Relaxed structures from a DFT study of Ta (Im-3m); under a constant hydrostatic tension of 2 GPa, in tension along [100]

They can include metastable forms, forms that only their symmetry keeps from distorting, and reference structures, such as a clean host or a free molecule. Many lattices were held, and may come from another functional.

The crystal (Ta), relaxed in r2SCAN with its tensile strain held at 1% and its other strains free, under a hydrostatic tension of 2 GPa:
{"group": "I4/mmm", "cell": {"a": 3.301, "c": 3.347}, "sites": [["Ta", "2a", 0, 0, 0]]}

The crystal (Ta), relaxed in r2SCAN with its tensile strain held at 2.5% and its other strains free, under a hydrostatic tension of 2 GPa:
{"group": "I4/mmm", "cell": {"a": 3.284, "c": 3.397}, "sites": [["Ta", "2a", 0, 0, 0]]}

The crystal (Ta), relaxed in r2SCAN with its tensile strain held at 5% and its other strains free, under a hydrostatic tension of 2 GPa:
{"group": "I4/mmm", "cell": {"a": 3.256, "c": 3.48}, "sites": [["Ta", "2a", 0, 0, 0]]}

The crystal (Ta), relaxed in r2SCAN with its tensile strain held at 7.5% and its other strains free, under a hydrostatic tension of 2 GPa:
{"group": "I4/mmm", "cell": {"a": 3.228, "c": 3.563}, "sites": [["Ta", "2a", 0, 0, 0]]}

The crystal (Ta), relaxed in r2SCAN with its tensile strain held at 10% and its other strains free, under a hydrostatic tension of 2 GPa:
{"group": "I4/mmm", "cell": {"a": 3.202, "c": 3.645}, "sites": [["Ta", "2a", 0, 0, 0]]}

The crystal (Ta), relaxed in r2SCAN with its tensile strain held at 12.5% and its other strains free, under a hydrostatic tension of 2 GPa:
{"group": "I4/mmm", "cell": {"a": 3.176, "c": 3.728}, "sites": [["Ta", "2a", 0, 0, 0]]}

The crystal (Ta), relaxed in r2SCAN with its tensile strain held at 15% and its other strains free, under a hydrostatic tension of 2 GPa:
{"group": "I4/mmm", "cell": {"a": 3.15, "c": 3.811}, "sites": [["Ta", "2a", 0, 0, 0]]}

The crystal (Ta), relaxed in r2SCAN with its tensile strain held at 17.5% and its other strains free, under a hydrostatic tension of 2 GPa:
{"group": "I4/mmm", "cell": {"a": 3.124, "c": 3.894}, "sites": [["Ta", "2a", 0, 0, 0]]}

The crystal (Ta), relaxed in r2SCAN with its tensile strain held at 20% and its other strains free, under a hydrostatic tension of 2 GPa:
{"group": "I4/mmm", "cell": {"a": 3.093, "c": 3.977}, "sites": [["Ta", "2a", 0, 0, 0]]}

The crystal (Ta), relaxed in r2SCAN with its tensile strain held at 18.75% and its other strains free, under a hydrostatic tension of 2 GPa:
{"group": "I4/mmm", "cell": {"a": 3.108, "c": 3.935}, "sites": [["Ta", "2a", 0, 0, 0]]}

The crystal (Ta), relaxed in r2SCAN with its tensile strain held at 18.12% and its other strains free, under a hydrostatic tension of 2 GPa:
{"group": "I4/mmm", "cell": {"a": 3.116, "c": 3.915}, "sites": [["Ta", "2a", 0, 0, 0]]}

The crystal (Ta), relaxed in r2SCAN with its tensile strain held at 16.4% and its other strains free, under a hydrostatic tension of 2 GPa:
{"group": "I4/mmm", "cell": {"a": 3.135, "c": 3.858}, "sites": [["Ta", "2a", 0, 0, 0]]}

The crystal (Ta), relaxed in PBEsol with its tensile strain held at 1% and its other strains free, under a hydrostatic tension of 2 GPa:
{"group": "I4/mmm", "cell": {"a": 3.279, "c": 3.324}, "sites": [["Ta", "2a", 0, 0, 0]]}

The crystal (Ta), relaxed in PBEsol with its tensile strain held at 2.5% and its other strains free, under a hydrostatic tension of 2 GPa:
{"group": "I4/mmm", "cell": {"a": 3.262, "c": 3.373}, "sites": [["Ta", "2a", 0, 0, 0]]}

The crystal (Ta), relaxed in PBEsol with its tensile strain held at 5% and its other strains free, under a hydrostatic tension of 2 GPa:
{"group": "I4/mmm", "cell": {"a": 3.234, "c": 3.455}, "sites": [["Ta", "2a", 0, 0, 0]]}

The crystal (Ta), relaxed in PBEsol with its tensile strain held at 7.5% and its other strains free, under a hydrostatic tension of 2 GPa:
{"group": "I4/mmm", "cell": {"a": 3.207, "c": 3.538}, "sites": [["Ta", "2a", 0, 0, 0]]}

The crystal (Ta), relaxed in PBEsol with its tensile strain held at 10% and its other strains free, under a hydrostatic tension of 2 GPa:
{"group": "I4/mmm", "cell": {"a": 3.182, "c": 3.62}, "sites": [["Ta", "2a", 0, 0, 0]]}

The crystal (Ta), relaxed in PBEsol with its tensile strain held at 12.5% and its other strains free, under a hydrostatic tension of 2 GPa:
{"group": "I4/mmm", "cell": {"a": 3.156, "c": 3.702}, "sites": [["Ta", "2a", 0, 0, 0]]}

The crystal (Ta), relaxed in PBEsol with its tensile strain held at 15% and its other strains free, under a hydrostatic tension of 2 GPa:
{"group": "I4/mmm", "cell": {"a": 3.131, "c": 3.785}, "sites": [["Ta", "2a", 0, 0, 0]]}

The crystal (Ta), relaxed in PBEsol with its tensile strain held at 17.5% and its other strains free, under a hydrostatic tension of 2 GPa:
{"group": "I4/mmm", "cell": {"a": 3.104, "c": 3.867}, "sites": [["Ta", "2a", 0, 0, 0]]}

The crystal (Ta), relaxed in PBEsol with its tensile strain held at 20% and its other strains free, under a hydrostatic tension of 2 GPa:
{"group": "I4/mmm", "cell": {"a": 3.074, "c": 3.949}, "sites": [["Ta", "2a", 0, 0, 0]]}

The crystal (Ta), relaxed in PBEsol with its tensile strain held at 18.75% and its other strains free, under a hydrostatic tension of 2 GPa:
{"group": "I4/mmm", "cell": {"a": 3.09, "c": 3.908}, "sites": [["Ta", "2a", 0, 0, 0]]}

The crystal (Ta), relaxed in PBEsol with its tensile strain held at 16.65% and its other strains free, under a hydrostatic tension of 2 GPa:
{"group": "I4/mmm", "cell": {"a": 3.113, "c": 3.839}, "sites": [["Ta", "2a", 0, 0, 0]]}

The crystal (Ta), relaxed in RPBE with its tensile strain held at 1% and its other strains free, under a hydrostatic tension of 2 GPa:
{"group": "I4/mmm", "cell": {"a": 3.337, "c": 3.383}, "sites": [["Ta", "2a", 0, 0, 0]]}

The crystal (Ta), relaxed in RPBE with its tensile strain held at 2.5% and its other strains free, under a hydrostatic tension of 2 GPa:
{"group": "I4/mmm", "cell": {"a": 3.319, "c": 3.433}, "sites": [["Ta", "2a", 0, 0, 0]]}

The crystal (Ta), relaxed in RPBE with its tensile strain held at 5% and its other strains free, under a hydrostatic tension of 2 GPa:
{"group": "I4/mmm", "cell": {"a": 3.29, "c": 3.517}, "sites": [["Ta", "2a", 0, 0, 0]]}

The crystal (Ta), relaxed in RPBE with its tensile strain held at 7.5% and its other strains free, under a hydrostatic tension of 2 GPa:
{"group": "I4/mmm", "cell": {"a": 3.262, "c": 3.601}, "sites": [["Ta", "2a", 0, 0, 0]]}

The crystal (Ta), relaxed in RPBE with its tensile strain held at 10% and its other strains free, under a hydrostatic tension of 2 GPa:
{"group": "I4/mmm", "cell": {"a": 3.235, "c": 3.685}, "sites": [["Ta", "2a", 0, 0, 0]]}

The crystal (Ta), relaxed in RPBE with its tensile strain held at 12.5% and its other strains free, under a hydrostatic tension of 2 GPa:
{"group": "I4/mmm", "cell": {"a": 3.209, "c": 3.768}, "sites": [["Ta", "2a", 0, 0, 0]]}

The crystal (Ta), relaxed in RPBE with its tensile strain held at 15% and its other strains free, under a hydrostatic tension of 2 GPa:
{"group": "I4/mmm", "cell": {"a": 3.182, "c": 3.852}, "sites": [["Ta", "2a", 0, 0, 0]]}

The crystal (Ta), relaxed in RPBE with its tensile strain held at 17.5% and its other strains free, under a hydrostatic tension of 2 GPa:
{"group": "I4/mmm", "cell": {"a": 3.154, "c": 3.936}, "sites": [["Ta", "2a", 0, 0, 0]]}

The crystal (Ta), relaxed in RPBE with its tensile strain held at 20% and its other strains free, under a hydrostatic tension of 2 GPa:
{"group": "I4/mmm", "cell": {"a": 3.123, "c": 4.02}, "sites": [["Ta", "2a", 0, 0, 0]]}

The crystal (Ta), relaxed in RPBE with its tensile strain held at 18.75% and its other strains free, under a hydrostatic tension of 2 GPa:
{"group": "I4/mmm", "cell": {"a": 3.139, "c": 3.978}, "sites": [["Ta", "2a", 0, 0, 0]]}

The crystal (Ta), relaxed in RPBE with its tensile strain held at 18.12% and its other strains free, under a hydrostatic tension of 2 GPa:
{"group": "I4/mmm", "cell": {"a": 3.148, "c": 3.957}, "sites": [["Ta", "2a", 0, 0, 0]]}

The crystal (Ta), relaxed in RPBE with its tensile strain held at 16.56% and its other strains free, under a hydrostatic tension of 2 GPa:
{"group": "I4/mmm", "cell": {"a": 3.165, "c": 3.904}, "sites": [["Ta", "2a", 0, 0, 0]]}
